Relaxed surfaces of Tc7OsN4 (R3m)

Miller indices refer to the conventional cell with roughly a = 2.8 Å, c = 58.6 Å. A slab's termination, or an adsorbate's site, needn't be the most stable one. Unless it was free, the lattice is the bulk crystal's, which may come from another functional.

A (0001) slab (8 N, 2 Os and 14 Tc atoms), relaxed in r2SCAN with the first 12 atoms held:
24
Lattice="2.7983 0 0 0 4.8469 0 0 0 34.0813" pbc="T T F"
Tc 0 1.616 13.548
Tc 1.399 4.039 13.548
N 1.399 0.808 14.984
N 0 3.231 14.984
Tc 0 1.616 16.324
Tc 1.399 4.039 16.324
Os 1.399 0.808 18.474
Os 0 3.231 18.474
Tc 0 1.616 20.624
Tc 1.399 4.039 20.624
N 1.399 0.808 21.961
N 0 3.231 21.961
N 0 0.168 7.598
Tc 1.399 1.251 8.483
Tc 0 3.474 8.694
N 0 1.653 10.048
N 1.399 4.039 10.182
Tc 1.399 0.814 11.397
Tc 0 3.211 11.487
Tc 0 1.613 23.416
Tc 1.399 4.053 23.399
Tc 0 3.275 25.442
Tc 1.399 0.81 25.525
N 0 1.707 26.541

A (0001) slab (4 N, 1 Os and 7 Tc atoms), relaxed in r2SCAN with the first 6 atoms held:
12
Lattice="2.7983 0 0 -1.3992 2.4234 0 0 0 32.6388" pbc="T T F"
Tc 1.399 0.808 12.105
N 0 0 13.541
Tc 1.399 0.808 14.882
Os 0 0 17.031
Tc 1.399 0.808 19.181
N 0 0 20.518
Tc 0 0 7.28
N 1.399 0.808 8.598
Tc 0 0 10.035
Tc 1.399 0.808 21.969
Tc 0 0 24.128
N 1.399 0.808 25.225

A (0001) slab (16 N, 4 Os and 28 Tc atoms), relaxed in r2SCAN with the first 24 atoms held:
48
Lattice="5.5967 0 0 2.7983 4.8469 0 0 0 34.0813" pbc="T T F"
Tc 1.399 0.808 13.548
Tc 4.198 0.808 13.548
Tc 2.798 3.231 13.548
Tc 5.597 3.231 13.548
N 2.798 1.616 14.984
N 5.597 1.616 14.984
N 4.198 4.039 14.984
N 6.996 4.039 14.984
Tc 1.399 0.808 16.324
Tc 4.198 0.808 16.324
Tc 2.798 3.231 16.324
Tc 5.597 3.231 16.324
Os 2.798 1.616 18.474
Os 5.597 1.616 18.474
Os 4.198 4.039 18.474
Os 6.996 4.039 18.474
Tc 1.399 0.808 20.624
Tc 4.198 0.808 20.624
Tc 2.798 3.231 20.624
Tc 5.597 3.231 20.624
N 2.798 1.616 21.961
N 5.597 1.616 21.961
N 4.198 4.039 21.961
N 6.996 4.039 21.961
N 0.084 0.048 7.555
N 4.383 2.53 7.651
Tc 6.009 1.757 8.5
Tc 4.526 4.325 8.5
Tc 3.012 1.739 8.7
Tc 7.17 4.139 8.676
N 5.625 3.248 10.044
N 1.435 0.829 10.078
N 4.197 0.806 10.174
N 2.796 3.232 10.174
Tc 5.597 1.621 11.402
Tc 4.202 4.037 11.402
Tc 2.787 1.609 11.487
Tc 6.978 4.029 11.48
Tc 1.398 0.807 23.417
Tc 4.21 0.815 23.4
Tc 2.811 3.239 23.4
Tc 5.595 3.231 23.417
Tc 2.835 1.637 25.443
Tc 7.033 4.06 25.443
Tc 5.599 1.617 25.525
Tc 4.2 4.041 25.525
N 1.477 0.852 26.541
N 5.674 3.276 26.541
